Relaxed structures from a DFT study of the aqueous cleavage of the Zr-N bond of ZrF3-NHZr(OH)3 (a cluster model of the oxidised surface of a nitride of Zr) by HCl; 3 further explicit waters, its parts already together

They can include metastable forms and fragments. Learned potentials proposed many of the starting structures.

The reactants' complex (1 Cl, 3 F, 11 H, 1 N, 6 O and 2 Zr atoms, singlet), relaxed in B3LYP-D4 in a continuum of water:
24
pbc="F F F"
O 1.714 1.302 2.855
Zr 0.581 0.456 1.48
O -0.183 -1.374 1.697
O -1.196 1.41 1.806
N 0.347 1.144 -0.613
Zr -1.155 0.075 -1.997
F -1.545 1.819 -2.828
F 0.171 -0.446 -3.345
F -2.796 -0.832 -2.634
Cl 2.259 -2.92 -1.206
O 2.438 -0.546 0.658
O -0.541 -1.796 -0.936
O -2.477 0.508 -0.247
H 2.192 2.144 2.8
H 0.097 -2.077 2.301
H -1.287 2.361 1.967
H 1.246 1.094 -1.106
H 0.088 2.138 -0.609
H 3.233 -0.031 0.446
H 2.41 -1.32 0.021
H -0.575 -1.79 0.059
H 0.354 -2.195 -1.143
H -2.115 0.904 0.614
H -3.26 -0.026 -0.04

The products' complex (1 Cl, 3 F, 11 H, 1 N, 6 O and 2 Zr atoms, singlet), relaxed in B3LYP-D4 in a continuum of water:
24
pbc="F F F"
O -0.308 -1.697 1.369
Zr -1.454 -1.084 -0.098
O -2.631 -2.529 -0.753
O 0.097 -1.459 -1.64
N -3.112 -0.457 1.435
Zr 2.857 1.066 0.128
F 4.627 0.187 0.273
F 3.584 2.523 -1.033
F 2.038 -0.38 1.291
Cl 3.222 2.533 2.183
O 2.103 0.108 -1.526
O -1.304 0.86 -0.597
O 0.852 2.113 0.163
H 0.557 -1.241 1.486
H -3.308 -2.46 -1.443
H 0.926 -0.848 -1.611
H -3.954 -0.098 0.975
H -2.791 0.281 2.07
H 0.407 -2.367 -1.784
H 2.224 0.502 -2.404
H -1.838 1.33 -1.255
H 0.612 2.707 0.891
H 0.007 1.653 -0.146
H -3.413 -1.24 2.024

An intermediate (1 Cl, 3 F, 11 H, 1 N, 6 O and 2 Zr atoms, singlet), relaxed in B3LYP-D4 in a continuum of water:
24
pbc="F F F"
O 0.444 -0.156 -2.719
Zr 0.269 0.937 -1.094
O 0.504 2.824 -1.702
O 2.588 1.179 -0.824
N 0.794 -0.828 0.248
Zr -0.642 -1.965 1.571
F -0.515 -3.475 0.291
F 0.86 -2.563 2.701
F -0.855 -0.16 2.474
Cl -2.351 -3.054 3.061
O -1.78 0.853 -0.978
O 0.208 1.799 1.051
O -2.357 -1.273 0.308
H 0.538 -1.03 -3.117
H 1.058 3.557 -1.402
H 3.184 0.414 -0.789
H 1.534 -0.521 0.889
H 1.244 -1.521 -0.36
H -0.203 2.672 1.148
H -2.268 1.595 -0.591
H -0.227 1.204 1.708
H -2.844 -1.904 -0.245
H 3.025 1.839 -1.386
H -2.209 -0.421 -0.243

A reactant or product on its own (1 Cl, 3 F and 1 Zr atoms, singlet), relaxed in B3LYP-D4 in a continuum of water:
5
pbc="F F F"
F 0.482 1.123 1.536
Zr 0.119 -0.054 0.058
F 1.525 -0.039 -1.257
F -0.283 -1.837 0.662
Cl -1.843 0.806 -0.999
